Relaxed structures from a DFT study of a Si vacancy near the interface of SiO2 on 4H-SiC(11-20)

They can include metastable forms and reference structures, such as a clean host or a free molecule. Learned potentials proposed many of the starting structures, and made any amorphous part.

A periodic cell (C80H4O57Si105, charge +2), relaxed in HSE06:
246
Lattice="10.6618 0 0 0 10.0772 0 0.455 0.5969 26.1351" pbc="T T T"
C 8.082 2.138 0.549
Si 2.77 0.178 0.616
C 2.805 2.098 0.593
C 6.39 9.544 0.62
Si 8.092 0.237 0.724
Si 4.547 5.211 0.728
C 4.52 7.099 0.668
Si 6.31 7.646 0.682
Si 1.002 2.657 0.765
Si 6.311 2.753 0.78
C 0.91 4.553 0.796
C 6.313 4.623 0.849
Si 9.9 5.375 0.804
C 10.019 7.244 0.77
C 1.051 9.536 0.759
Si 1.143 7.695 0.9
Si 5.417 0.183 2.144
Si 9.001 2.751 2.139
Si 0.099 0.196 2.222
Si 3.671 2.692 2.182
Si 3.676 7.74 2.234
C 3.646 9.643 2.198
C 8.989 9.681 2.244
C 0.099 2.079 2.27
C 5.437 2.068 2.276
C 3.657 4.576 2.252
C 9.005 4.642 2.293
Si 1.883 5.184 2.295
Si 7.23 5.243 2.33
C 7.247 7.128 2.269
Si 9.023 7.798 2.252
C 1.943 7.055 2.394
Si 2.766 0.199 3.732
C 2.772 2.089 3.75
C 8.111 2.111 3.731
Si 6.315 7.783 3.745
C 6.328 9.648 3.718
Si 8.106 0.223 3.753
Si 0.987 2.704 3.794
Si 6.335 2.707 3.789
C 0.993 4.586 3.836
C 6.326 4.609 3.849
Si 4.552 5.22 3.773
Si 9.882 5.231 3.823
C 4.577 7.123 3.764
C 9.854 7.134 3.836
Si 1 7.742 3.839
C 0.999 9.63 3.771
Si 5.42 0.18 5.239
Si 0.114 0.191 5.304
C 0.101 2.082 5.332
C 5.456 2.07 5.338
Si 3.667 2.703 5.296
Si 8.983 2.703 5.296
C 3.692 4.606 5.331
Si 1.905 5.211 5.344
Si 3.679 7.769 5.26
C 3.659 9.638 5.28
C 8.997 9.645 5.296
C 8.974 4.617 5.353
Si 7.191 5.259 5.375
C 1.918 7.11 5.37
Si 8.958 7.78 5.359
C 7.08 7.228 5.496
C 6.123 7.901 6.448
Si 2.779 0.182 6.829
C 8.097 2.026 6.846
C 2.782 2.072 6.831
Si 4.624 5.25 6.835
C 4.807 7.222 6.78
C 6.308 9.383 6.773
C 1.002 9.621 6.845
Si 8.097 10.188 6.82
Si 1.002 2.691 6.862
Si 6.349 2.68 6.87
C 1.016 4.582 6.877
C 6.372 4.607 6.911
Si 9.905 5.206 6.864
C 9.864 7.102 6.879
Si 1.023 7.739 6.88
Si 3.76 7.756 8.339
Si 5.451 10.176 8.344
C 5.471 2.015 8.377
C 10.78 2.052 8.405
Si 3.691 2.68 8.359
Si 9.006 2.654 8.39
C 3.72 4.595 8.365
C 9.04 4.57 8.405
Si 7.28 5.14 8.448
Si 1.934 5.202 8.397
C 1.974 7.102 8.37
Si 9.07 7.708 8.446
C 3.676 9.618 8.362
C 8.979 9.578 8.377
Si 10.788 10.234 8.388
C 4.659 7.078 9.847
C 8.131 2.041 9.928
C 2.802 2.057 9.887
Si 6.358 2.643 9.934
C 1.058 4.564 9.935
C 6.377 4.559 9.949
Si 4.601 5.184 9.921
Si 9.952 5.181 9.943
C 9.962 7.077 9.935
Si 1.085 7.723 9.924
C 1.021 9.61 9.917
C 6.375 9.568 9.873
Si 2.799 10.242 9.911
Si 8.137 10.23 9.927
Si 1.025 2.675 9.951
Si 6.419 7.695 9.959
Si 3.685 2.663 11.429
C 3.725 4.547 11.449
C 1.973 7.086 11.44
C 7.331 7.07 11.442
Si 3.745 7.701 11.417
C 3.698 9.586 11.43
C 9.027 9.602 11.446
Si 5.458 10.223 11.447
C 5.464 2.04 11.465
C 10.794 2.063 11.505
Si 9.025 2.667 11.473
C 9.062 4.555 11.457
Si 1.958 5.19 11.478
Si 7.29 5.173 11.49
Si 9.097 7.721 11.483
Si 10.803 10.244 11.475
C 2.757 2.018 12.899
C 4.684 7.018 12.875
C 8.106 2.027 12.99
Si 6.353 2.663 13.038
C 6.403 4.546 13.017
C 1.11 4.605 13.04
Si 4.624 5.138 13.005
Si 9.982 5.211 12.979
C 9.994 7.095 13.001
Si 1.113 7.728 13.012
Si 6.411 7.723 12.961
C 1.024 9.603 12.992
C 6.328 9.609 12.966
Si 2.788 10.217 12.982
Si 8.106 10.21 12.988
Si 1.04 2.707 13.065
Si 3.592 2.58 14.429
Si 9.002 2.715 14.443
Si 3.886 7.666 14.385
C 9.063 4.594 14.472
Si 7.314 5.281 14.503
C 7.292 7.142 14.492
C 2.108 7.19 14.521
Si 9.053 7.684 14.532
C 3.737 9.507 14.47
C 9.012 9.539 14.457
Si 10.721 10.204 14.504
C 5.378 2.023 14.555
C 10.747 2.023 14.588
C 3.752 4.481 14.576
Si 2.023 5.311 14.597
Si 5.464 10.205 14.571
H 8.523 9.918 15.363
H 2.888 2.065 15.619
O 4.79 7.248 15.706
O 5.494 2.673 15.845
O 0.987 5.04 15.811
O 9.729 6.903 15.842
O 0.589 9.445 15.839
O 6.228 9.448 15.806
O 3.086 9.461 15.774
O 6.454 4.989 15.851
Si 10.045 5.296 15.916
O 8.476 2.323 15.954
O 0.352 2.419 15.972
Si 5.012 4.261 15.993
Si 6.319 7.806 15.974
Si 1.812 8.393 15.962
Si 9.704 2.788 16.942
O 9.625 4.407 17.206
O 1.675 7.608 17.346
O 4.37 4.586 17.415
O 6.953 7.479 17.424
O 9.695 2.056 18.338
Si 7.151 8.111 18.925
Si 4.537 4.29 18.992
Si 1.705 7.802 18.954
O 8.584 8.87 18.985
O 5.832 9.023 19.131
O 3.269 8.074 19.238
O 3.955 2.842 19.302
O 0.591 8.913 19.334
O 6.097 4.327 19.372
O 3.753 10.463 19.629
O 1.375 6.479 19.83
Si 9.313 2.119 19.907
O 3.729 5.361 19.858
Si 4.395 9.032 19.864
Si 9.81 9.213 20.006
O 7.766 2.477 20.128
O 7.184 7.074 20.153
Si 3.293 1.754 20.261
O 1.699 1.967 20.274
O 9.663 0.666 20.463
Si 6.87 3.703 20.65
O 10.169 3.211 20.725
Si 2.453 5.714 20.778
Si 0.988 2.985 21.304
O 7.723 4.871 21.349
O 1.758 4.398 21.382
O 9.713 8.423 21.404
O 4.587 8.655 21.422
Si 7.159 6.356 21.599
O 3.707 1.804 21.82
O 5.819 3.232 21.759
O 3.006 6.614 22.011
O 5.645 6.371 22.181
Si 4.39 7.372 22.381
Si 4.991 2.221 22.676
O 8.088 7.019 22.747
O 0.993 2.334 22.8
Si 8.971 8.365 22.825
O 5.878 0.935 23.024
O 7.982 9.592 23.165
Si 7.174 0.672 23.94
O 4.368 7.891 23.915
O 8.056 2.034 23.977
O 4.525 2.928 24.048
O 10.105 8.284 23.991
O 10.019 3.793 24.083
Si 0.837 3.155 24.171
O 2.198 4.045 24.375
O 7.566 4.572 24.482
Si 8.625 3.319 24.765
Si 3.622 3.687 25.121
Si 3.928 8.363 25.373
Si 10.274 8.992 25.417
O 6.461 10.476 25.407
Si 7.751 5.81 25.534
O 7.436 7.432 25.518
O 3.842 9.999 25.495
O 0.743 2.468 25.647
O 4.3 5.108 25.557
O 0.943 9.96 25.556
O 9.13 10.128 25.558
O 9.356 5.663 25.715
O 2.448 7.755 25.735
H 5.986 2.901 25.762
H 1.886 5.55 26.058

A periodic cell (C80H4O57Si105, charge +1, net moment 1 μB), relaxed in HSE06:
246
Lattice="10.6618 0 0 0 10.0772 0 0.455 0.5969 26.1351" pbc="T T T"
Si 2.769 0.177 0.625
C 2.802 2.099 0.597
C 8.079 2.138 0.551
C 6.385 9.545 0.623
Si 8.088 0.235 0.732
Si 4.545 5.213 0.738
C 4.516 7.101 0.67
Si 6.309 7.646 0.685
Si 1 2.658 0.777
Si 6.307 2.753 0.789
C 0.908 4.554 0.8
Si 9.896 5.376 0.812
C 10.017 7.245 0.771
C 1.049 9.537 0.762
C 6.31 4.622 0.852
Si 1.141 7.695 0.907
Si 8.998 2.751 2.149
Si 0.097 0.194 2.231
Si 5.417 0.18 2.158
Si 3.671 2.693 2.192
Si 3.679 7.74 2.248
C 3.642 9.644 2.199
C 8.987 9.681 2.247
C 0.096 2.078 2.274
C 5.436 2.069 2.279
C 3.657 4.576 2.258
C 9.002 4.642 2.296
Si 1.883 5.185 2.303
Si 7.227 5.251 2.336
C 7.241 7.133 2.254
Si 9.012 7.796 2.257
C 1.942 7.055 2.395
Si 2.768 0.195 3.743
C 8.109 2.111 3.735
C 6.326 9.649 3.717
Si 8.098 0.219 3.762
C 2.77 2.088 3.752
Si 0.987 2.702 3.801
Si 6.332 2.715 3.796
C 0.992 4.584 3.838
Si 4.555 5.229 3.784
Si 9.881 5.232 3.828
C 4.577 7.126 3.766
C 9.85 7.133 3.833
Si 0.993 7.739 3.844
Si 6.331 7.773 3.774
C 0.997 9.629 3.773
C 6.33 4.614 3.852
Si 0.108 0.183 5.309
Si 5.433 0.18 5.263
C 0.101 2.076 5.335
C 5.451 2.084 5.333
Si 3.67 2.71 5.298
Si 8.984 2.703 5.3
C 3.689 4.609 5.337
Si 1.905 5.217 5.346
Si 3.688 7.76 5.286
C 3.659 9.64 5.279
C 8.992 9.64 5.304
C 8.979 4.609 5.355
Si 7.202 5.282 5.379
C 1.904 7.111 5.363
Si 8.942 7.765 5.361
C 7.096 7.223 5.45
C 6.131 7.905 6.472
Si 2.786 0.176 6.826
C 8.097 2.032 6.848
C 2.783 2.069 6.833
Si 4.62 5.271 6.845
C 4.756 7.213 6.773
C 6.301 9.437 6.761
C 1.005 9.617 6.848
Si 8.077 10.19 6.826
Si 1.005 2.687 6.862
Si 6.346 2.692 6.866
C 1.017 4.577 6.88
C 6.371 4.62 6.913
Si 9.906 5.204 6.865
C 9.866 7.1 6.883
Si 1.023 7.734 6.878
Si 3.769 7.739 8.326
Si 5.468 10.178 8.329
C 5.473 2.02 8.379
C 10.78 2.047 8.407
Si 3.693 2.677 8.358
Si 9.005 2.655 8.387
C 3.718 4.585 8.371
C 9.04 4.568 8.408
Si 1.937 5.199 8.396
Si 7.28 5.158 8.448
C 1.974 7.096 8.373
Si 9.066 7.703 8.444
C 3.686 9.611 8.362
C 8.982 9.573 8.379
Si 10.788 10.227 8.385
C 2.803 2.048 9.889
C 8.132 2.037 9.928
Si 6.359 2.643 9.928
Si 1.027 2.669 9.947
C 1.058 4.558 9.937
Si 4.603 5.18 9.917
Si 9.953 5.177 9.939
C 4.663 7.073 9.851
C 9.963 7.073 9.937
Si 1.087 7.717 9.919
Si 6.433 7.679 9.935
C 1.026 9.605 9.918
C 6.379 9.559 9.874
Si 2.807 10.232 9.902
Si 8.138 10.223 9.922
C 6.38 4.554 9.952
Si 3.688 2.655 11.424
C 1.977 7.08 11.441
C 7.334 7.066 11.443
Si 3.753 7.694 11.408
C 3.702 9.579 11.43
C 9.031 9.598 11.447
Si 5.464 10.212 11.436
C 5.467 2.032 11.464
C 10.795 2.057 11.507
Si 9.026 2.662 11.467
C 3.727 4.54 11.45
C 9.064 4.549 11.458
Si 1.961 5.185 11.473
Si 7.292 5.169 11.485
Si 9.098 7.715 11.479
Si 10.807 10.237 11.469
C 2.759 2.012 12.899
C 4.687 7.012 12.877
C 8.108 2.022 12.99
Si 6.354 2.656 13.031
C 6.405 4.54 13.018
C 1.112 4.599 13.041
Si 4.627 5.133 13
Si 9.984 5.206 12.973
C 9.997 7.089 13.001
Si 1.117 7.722 13.005
Si 6.415 7.716 12.953
C 1.027 9.597 12.992
C 6.331 9.604 12.965
Si 2.792 10.21 12.976
Si 8.109 10.204 12.983
Si 1.042 2.701 13.06
Si 3.594 2.574 14.425
Si 9.003 2.709 14.439
Si 3.89 7.661 14.381
C 9.065 4.589 14.471
Si 7.314 5.276 14.498
C 7.295 7.137 14.492
C 2.111 7.185 14.521
Si 9.056 7.679 14.526
C 3.741 9.501 14.467
C 9.015 9.534 14.456
Si 10.724 10.198 14.498
C 5.379 2.018 14.552
C 10.748 2.018 14.587
C 3.754 4.476 14.575
Si 2.025 5.306 14.592
Si 5.468 10.2 14.563
H 8.527 9.913 15.361
H 2.895 2.063 15.619
O 4.791 7.245 15.708
O 5.5 2.669 15.844
O 0.99 5.037 15.811
O 9.73 6.899 15.842
O 0.591 9.442 15.839
O 6.229 9.446 15.805
O 3.087 9.459 15.772
O 6.456 4.986 15.852
Si 10.048 5.292 15.91
O 8.478 2.32 15.953
O 0.354 2.413 15.973
Si 5.014 4.256 15.986
Si 6.321 7.803 15.968
Si 1.815 8.39 15.955
Si 9.707 2.787 16.937
O 9.63 4.406 17.205
O 1.677 7.611 17.345
O 4.374 4.58 17.412
O 6.952 7.481 17.424
O 9.693 2.059 18.337
Si 7.15 8.111 18.923
Si 4.538 4.292 18.988
Si 1.704 7.806 18.951
O 8.581 8.874 18.988
O 5.832 9.025 19.133
O 3.266 8.085 19.241
O 3.947 2.851 19.31
O 0.587 8.915 19.334
O 6.098 4.324 19.372
O 3.761 10.471 19.632
O 1.378 6.482 19.827
Si 9.315 2.125 19.907
O 3.735 5.371 19.85
Si 4.396 9.038 19.868
Si 9.809 9.217 20.009
O 7.769 2.482 20.134
O 7.181 7.073 20.149
Si 3.295 1.758 20.269
O 1.7 1.962 20.282
O 9.664 0.671 20.461
O 10.174 3.216 20.722
Si 6.869 3.706 20.654
Si 2.459 5.718 20.773
Si 0.99 2.987 21.31
O 7.721 4.877 21.348
O 1.766 4.398 21.371
O 9.715 8.43 21.408
O 4.585 8.659 21.424
Si 7.158 6.362 21.6
O 3.71 1.806 21.826
O 5.813 3.238 21.759
O 3.007 6.618 22.006
O 5.643 6.378 22.179
Si 4.388 7.378 22.389
Si 4.993 2.227 22.687
O 8.09 7.028 22.739
O 0.992 2.343 22.804
Si 8.971 8.374 22.832
O 5.886 0.945 23.024
O 7.981 9.601 23.159
Si 7.179 0.68 23.95
O 4.36 7.897 23.917
O 8.061 2.043 23.974
O 10.104 8.293 23.994
O 4.523 2.936 24.05
O 10.018 3.797 24.084
Si 0.837 3.162 24.181
O 2.202 4.047 24.372
O 7.568 4.578 24.481
Si 8.625 3.325 24.778
Si 3.621 3.689 25.134
Si 3.925 8.365 25.384
Si 10.27 8.995 25.428
O 6.459 10.485 25.407
Si 7.746 5.812 25.543
O 7.425 7.431 25.506
O 3.838 10.002 25.495
O 4.298 5.112 25.56
O 0.935 9.968 25.56
O 9.12 10.129 25.556
O 0.743 2.473 25.651
O 9.352 5.665 25.719
O 2.441 7.761 25.732
H 5.988 2.907 25.764
H 1.886 5.551 26.064

A periodic cell (C80H4O57Si105, charge +1, net moment 1 μB), relaxed in HSE06:
246
Lattice="10.6618 0 0 0 10.0772 0 0.455 0.5969 26.1351" pbc="T T T"
Si 2.802 0.146 0.646
C 2.829 2.07 0.612
C 8.103 2.115 0.56
C 6.419 9.518 0.647
Si 8.12 0.212 0.743
C 4.551 7.071 0.713
Si 6.342 7.62 0.73
Si 1.024 2.631 0.783
Si 6.332 2.725 0.803
C 0.932 4.528 0.807
Si 4.572 5.182 0.759
Si 9.92 5.352 0.818
C 10.044 7.22 0.775
C 1.08 9.508 0.774
C 6.335 4.595 0.867
Si 1.173 7.666 0.917
Si 5.453 0.148 2.187
Si 0.127 0.169 2.239
Si 3.697 2.658 2.206
Si 9.019 2.729 2.155
C 3.68 9.608 2.227
C 5.461 2.038 2.293
C 0.119 2.051 2.278
C 3.679 4.545 2.276
C 9.022 4.619 2.298
Si 1.905 5.156 2.31
C 7.264 7.106 2.315
Si 3.714 7.71 2.294
Si 9.043 7.774 2.266
C 9.016 9.659 2.258
Si 7.247 5.222 2.353
C 1.981 7.027 2.408
C 8.131 2.093 3.738
C 6.361 9.619 3.746
Si 2.806 0.147 3.766
Si 8.133 0.202 3.776
C 2.792 2.043 3.764
Si 1.005 2.673 3.806
Si 6.352 2.677 3.814
C 1.002 4.555 3.834
Si 4.576 5.187 3.804
Si 9.896 5.215 3.827
C 9.904 7.116 3.815
Si 1.024 7.72 3.839
C 1.033 9.606 3.784
C 6.347 4.586 3.864
C 4.614 7.086 3.86
Si 6.38 7.752 3.863
Si 0.135 0.178 5.314
C 5.465 2.02 5.346
C 0.116 2.066 5.335
Si 3.684 2.651 5.308
Si 9.003 2.709 5.3
C 3.665 4.565 5.326
Si 1.885 5.185 5.347
Si 3.649 7.697 5.339
Si 9.028 7.759 5.346
C 3.706 9.572 5.334
C 9.027 9.64 5.309
Si 5.498 10.18 5.319
C 8.991 4.604 5.351
Si 7.219 5.27 5.389
C 1.903 7.079 5.372
C 7.21 7.211 5.51
Si 2.792 0.16 6.838
Si 8.149 0.175 6.844
C 2.783 2.049 6.836
C 8.11 2.08 6.841
C 6.789 7.9 6.847
C 6.429 9.428 6.835
Si 1.004 2.682 6.866
Si 6.334 2.689 6.859
C 1.007 4.567 6.876
C 6.303 4.615 6.872
Si 4.519 5.159 6.86
Si 9.901 5.22 6.866
C 9.919 7.114 6.857
Si 1.009 7.733 6.873
C 1.021 9.618 6.852
C 7.208 7.214 8.19
C 3.703 9.573 8.338
Si 5.494 10.184 8.347
C 5.46 2.026 8.371
C 10.776 2.075 8.402
Si 3.68 2.655 8.365
Si 8.999 2.707 8.384
C 3.667 4.567 8.393
C 8.994 4.604 8.382
Si 1.887 5.19 8.406
Si 7.223 5.273 8.354
C 1.899 7.084 8.384
Si 3.643 7.699 8.355
Si 9.03 7.757 8.366
C 9.028 9.637 8.379
Si 10.793 10.261 8.39
C 4.598 7.087 9.823
Si 6.369 7.751 9.827
C 2.786 2.045 9.885
C 8.116 2.073 9.914
Si 1.006 2.685 9.945
Si 6.346 2.687 9.915
C 1.014 4.573 9.937
C 6.358 4.594 9.896
Si 4.584 5.195 9.916
Si 9.902 5.214 9.913
C 9.913 7.108 9.897
Si 1.021 7.733 9.926
C 1.019 9.621 9.917
C 6.352 9.623 9.902
Si 2.796 10.226 9.904
Si 8.129 10.257 9.91
Si 3.668 2.677 11.419
C 3.691 4.562 11.439
C 9.028 4.582 11.439
Si 7.254 5.211 11.437
C 1.93 7.104 11.434
C 7.276 7.108 11.364
Si 3.702 7.715 11.39
Si 9.048 7.741 11.436
C 3.685 9.6 11.428
C 9.009 9.626 11.436
Si 5.447 10.258 11.434
C 5.445 2.074 11.455
C 10.77 2.081 11.499
Si 9 2.695 11.455
Si 1.925 5.209 11.466
Si 10.784 10.261 11.465
C 4.652 7.036 12.848
C 2.734 2.035 12.891
Si 6.386 7.744 12.903
C 8.084 2.051 12.978
Si 6.331 2.692 13.017
C 1.08 4.624 13.031
C 6.378 4.575 12.987
Si 4.598 5.158 12.986
Si 9.949 5.234 12.952
C 9.954 7.117 12.972
Si 1.075 7.746 12.995
C 1.002 9.622 12.988
C 6.308 9.634 12.956
Si 2.766 10.233 12.969
Si 8.086 10.232 12.971
Si 1.016 2.725 13.051
Si 3.571 2.599 14.416
Si 8.978 2.735 14.428
Si 3.863 7.686 14.358
C 8.99 9.561 14.445
C 5.358 2.046 14.54
C 9.035 4.615 14.453
Si 7.286 5.306 14.467
C 2.082 7.211 14.507
C 7.262 7.165 14.453
Si 9.021 7.705 14.498
C 3.718 9.527 14.457
Si 10.7 10.221 14.495
C 10.724 2.042 14.577
C 3.726 4.502 14.567
Si 1.995 5.332 14.58
Si 5.448 10.225 14.551
H 8.498 9.935 15.35
H 2.874 2.086 15.61
O 4.766 7.266 15.683
O 5.477 2.695 15.834
O 6.431 5.015 15.824
O 0.959 5.069 15.8
O 9.696 6.928 15.818
O 0.569 9.463 15.836
O 3.067 9.482 15.762
O 6.204 9.468 15.796
O 8.46 2.347 15.947
Si 10.015 5.321 15.89
Si 6.298 7.825 15.942
Si 1.795 8.412 15.946
O 0.336 2.444 15.96
Si 4.994 4.282 15.973
Si 9.691 2.818 16.925
O 9.602 4.437 17.19
O 1.679 7.63 17.339
O 4.375 4.596 17.414
O 6.932 7.501 17.401
O 9.7 2.092 18.327
Si 1.714 7.806 18.946
Si 7.15 8.108 18.907
Si 4.543 4.29 18.986
O 8.587 8.862 18.978
O 5.839 9.026 19.15
O 3.277 8.075 19.244
O 3.967 2.84 19.301
O 0.596 8.912 19.335
O 6.101 4.325 19.379
O 3.758 10.461 19.646
O 1.389 6.482 19.828
Si 9.324 2.13 19.895
O 3.736 5.355 19.863
Si 4.401 9.031 19.878
Si 9.813 9.214 19.998
O 7.777 2.481 20.126
O 7.189 7.063 20.131
Si 3.308 1.759 20.27
O 1.715 1.975 20.284
O 9.671 0.671 20.436
O 10.179 3.209 20.732
Si 6.88 3.702 20.653
Si 2.463 5.718 20.781
Si 0.998 2.989 21.314
O 7.735 4.874 21.343
O 1.76 4.407 21.388
O 9.72 8.44 21.406
O 4.586 8.657 21.439
Si 7.171 6.36 21.586
O 3.729 1.811 21.827
O 5.844 3.223 21.773
O 3.018 6.613 22.018
O 5.657 6.373 22.171
Si 4.403 7.37 22.398
Si 5.013 2.217 22.693
O 8.101 7.023 22.731
O 1.012 2.332 22.805
Si 8.985 8.367 22.831
O 5.891 0.927 23.047
O 7.992 9.587 23.177
O 4.397 7.868 23.94
Si 7.188 0.662 23.967
O 8.071 2.024 23.99
O 10.121 8.278 23.993
O 4.548 2.925 24.06
O 10.038 3.771 24.097
Si 0.859 3.14 24.188
O 2.224 4.024 24.388
O 7.588 4.559 24.494
Si 8.644 3.304 24.788
Si 3.644 3.668 25.147
Si 3.963 8.334 25.409
Si 10.3 8.972 25.43
O 6.486 10.456 25.433
O 3.877 9.97 25.522
O 4.317 5.09 25.582
Si 7.771 5.788 25.56
O 7.461 7.411 25.55
O 0.973 9.935 25.568
O 9.157 10.111 25.568
O 0.769 2.444 25.656
O 9.378 5.64 25.724
O 2.478 7.729 25.75
H 6.009 2.885 25.777
H 1.908 5.525 26.07

A periodic cell (C80H4O57Si105, net moment 2 μB), relaxed in HSE06:
246
Lattice="10.6618 0 0 0 10.0772 0 0.455 0.5969 26.1351" pbc="T T T"
Si 2.761 0.172 0.633
C 2.793 2.095 0.6
C 8.071 2.135 0.555
C 6.378 9.54 0.63
Si 8.08 0.229 0.743
Si 4.535 5.209 0.746
C 4.507 7.096 0.672
Si 6.302 7.64 0.694
Si 0.991 2.655 0.786
Si 6.298 2.748 0.796
C 0.898 4.55 0.805
Si 9.886 5.371 0.823
C 10.007 7.241 0.778
C 1.04 9.533 0.768
C 6.301 4.617 0.855
Si 1.132 7.69 0.916
Si 0.09 0.189 2.242
Si 5.409 0.173 2.169
Si 3.663 2.688 2.2
Si 8.989 2.748 2.162
C 3.634 9.639 2.202
C 0.087 2.073 2.278
C 5.428 2.062 2.28
C 3.646 4.571 2.259
C 8.993 4.638 2.302
Si 1.872 5.18 2.312
Si 7.216 5.244 2.344
C 7.231 7.126 2.257
Si 3.669 7.735 2.257
Si 9.002 7.79 2.272
C 8.979 9.677 2.252
C 1.931 7.051 2.401
C 8.101 2.107 3.739
C 6.32 9.639 3.72
Si 2.761 0.19 3.752
Si 8.091 0.213 3.775
C 2.761 2.083 3.753
Si 0.978 2.699 3.811
Si 6.322 2.707 3.805
C 0.981 4.58 3.842
Si 4.544 5.223 3.792
Si 9.87 5.23 3.842
C 4.564 7.12 3.768
C 9.839 7.131 3.844
Si 6.322 7.763 3.785
C 0.989 9.626 3.778
C 6.319 4.606 3.852
Si 0.98 7.736 3.858
Si 0.102 0.182 5.322
Si 5.429 0.167 5.273
C 0.095 2.076 5.341
C 5.44 2.064 5.329
Si 3.665 2.704 5.303
Si 8.977 2.704 5.313
C 3.674 4.604 5.335
Si 3.672 7.752 5.297
C 3.653 9.632 5.281
C 8.986 9.637 5.309
C 8.971 4.61 5.362
Si 1.891 5.217 5.356
Si 7.188 5.268 5.391
C 1.882 7.111 5.374
Si 8.93 7.76 5.389
C 7.086 7.213 5.45
C 6.126 7.893 6.478
Si 2.783 0.172 6.833
C 8.092 2.033 6.849
C 2.779 2.069 6.834
Si 4.618 5.26 6.844
C 4.749 7.205 6.765
C 6.304 9.428 6.769
Si 8.084 10.197 6.842
Si 1.001 2.696 6.871
Si 6.337 2.681 6.863
C 1.004 4.587 6.883
C 6.349 4.572 6.893
Si 9.881 5.22 6.889
C 9.816 7.116 6.93
Si 0.988 7.733 6.901
C 1.003 9.618 6.852
Si 3.782 7.734 8.33
Si 5.473 10.179 8.343
C 5.47 2.016 8.379
C 10.791 2.058 8.41
Si 3.697 2.679 8.36
Si 9.009 2.66 8.392
C 9.033 4.55 8.411
C 3.717 4.586 8.371
Si 7.247 5.139 8.439
Si 1.936 5.204 8.398
C 1.978 7.1 8.374
C 3.69 9.609 8.361
C 9.014 9.632 8.382
Si 10.793 10.245 8.389
Si 8.945 7.757 8.517
C 4.73 7.084 9.823
Si 6.579 7.698 9.825
C 8.137 2.049 9.936
C 2.808 2.051 9.89
Si 6.358 2.637 9.936
Si 1.033 2.679 9.945
C 1.058 4.565 9.937
Si 4.626 5.191 9.908
Si 9.945 5.189 9.927
C 9.972 7.081 9.937
Si 1.084 7.719 9.915
C 1.035 9.61 9.918
C 6.383 9.591 9.885
Si 2.814 10.233 9.901
Si 8.143 10.244 9.919
C 6.371 4.513 9.962
Si 3.698 2.662 11.419
C 3.733 4.548 11.443
C 2.002 7.088 11.428
C 7.35 7.064 11.427
Si 3.793 7.694 11.375
C 3.714 9.58 11.425
C 9.04 9.6 11.444
Si 5.475 10.215 11.428
C 5.466 2.028 11.476
C 10.801 2.062 11.506
Si 9.031 2.671 11.462
C 9.07 4.554 11.456
Si 1.97 5.194 11.463
Si 7.294 5.172 11.465
Si 9.109 7.711 11.471
Si 10.813 10.241 11.463
C 2.766 2.015 12.895
C 4.702 7.015 12.864
Si 6.433 7.715 12.922
C 8.114 2.024 12.989
Si 6.359 2.659 13.025
C 6.414 4.543 13.014
C 1.121 4.604 13.035
Si 4.638 5.138 12.985
Si 9.992 5.211 12.962
C 10.017 7.094 13.001
Si 1.135 7.726 12.99
C 1.039 9.601 12.989
C 6.343 9.603 12.961
Si 2.805 10.211 12.964
Si 8.119 10.205 12.974
Si 1.05 2.706 13.052
Si 3.603 2.577 14.415
Si 9.01 2.713 14.43
Si 3.905 7.664 14.361
C 5.388 2.021 14.55
C 9.075 4.593 14.466
Si 7.323 5.281 14.485
C 7.308 7.141 14.478
C 2.127 7.189 14.513
Si 9.069 7.682 14.515
C 3.754 9.504 14.458
C 9.027 9.538 14.452
Si 5.482 10.201 14.55
Si 10.736 10.2 14.489
C 10.755 2.022 14.582
C 3.763 4.48 14.568
Si 2.034 5.31 14.579
H 8.537 9.916 15.356
H 2.907 2.073 15.615
O 4.803 7.249 15.697
O 5.512 2.674 15.842
O 1.001 5.046 15.806
O 6.467 4.994 15.847
O 9.737 6.905 15.843
O 0.604 9.448 15.835
O 6.239 9.45 15.802
O 3.1 9.465 15.766
Si 10.057 5.299 15.897
Si 6.334 7.806 15.947
Si 1.829 8.396 15.937
O 8.487 2.328 15.951
O 0.364 2.416 15.972
Si 5.026 4.261 15.969
Si 9.716 2.797 16.926
O 9.645 4.414 17.201
O 1.69 7.623 17.338
O 4.388 4.582 17.404
O 6.953 7.487 17.416
O 9.695 2.072 18.333
Si 1.706 7.809 18.939
Si 7.149 8.11 18.912
Si 4.544 4.295 18.976
O 8.58 8.875 18.993
O 5.834 9.026 19.138
O 3.946 2.858 19.309
O 3.264 8.09 19.251
O 0.587 8.913 19.334
O 6.101 4.321 19.375
O 3.768 10.477 19.632
O 3.742 5.376 19.841
O 1.382 6.481 19.815
Si 9.32 2.132 19.899
Si 4.398 9.041 19.87
Si 9.81 9.221 20.008
O 7.774 2.485 20.14
O 7.179 7.069 20.139
Si 3.298 1.763 20.268
O 1.702 1.962 20.285
O 9.67 0.678 20.453
O 10.178 3.221 20.719
Si 6.87 3.706 20.658
Si 2.464 5.721 20.76
Si 0.993 2.991 21.309
O 1.773 4.401 21.361
O 7.719 4.88 21.35
O 9.718 8.443 21.413
O 4.585 8.668 21.428
Si 7.156 6.367 21.594
O 3.712 1.809 21.825
O 5.816 3.238 21.763
O 3.007 6.622 21.996
O 5.641 6.386 22.176
Si 4.385 7.384 22.39
Si 4.992 2.23 22.693
O 8.088 7.035 22.729
O 0.991 2.351 22.803
Si 8.969 8.381 22.834
O 5.883 0.946 23.029
O 7.975 9.606 23.158
O 4.347 7.896 23.919
Si 7.176 0.681 23.959
O 8.056 2.045 23.977
O 10.096 8.294 23.999
O 4.515 2.94 24.051
O 10.011 3.794 24.085
Si 0.832 3.164 24.186
O 2.197 4.048 24.371
O 7.565 4.578 24.483
Si 8.62 3.324 24.79
Si 3.613 3.687 25.143
Si 3.916 8.361 25.393
Si 10.259 8.992 25.439
O 6.453 10.482 25.412
O 7.416 7.427 25.507
O 3.829 9.998 25.497
O 4.291 5.11 25.561
Si 7.738 5.807 25.552
O 0.922 9.966 25.566
O 9.108 10.126 25.559
O 0.738 2.472 25.651
O 9.345 5.661 25.725
O 2.43 7.759 25.735
H 5.984 2.906 25.765
H 1.876 5.548 26.07
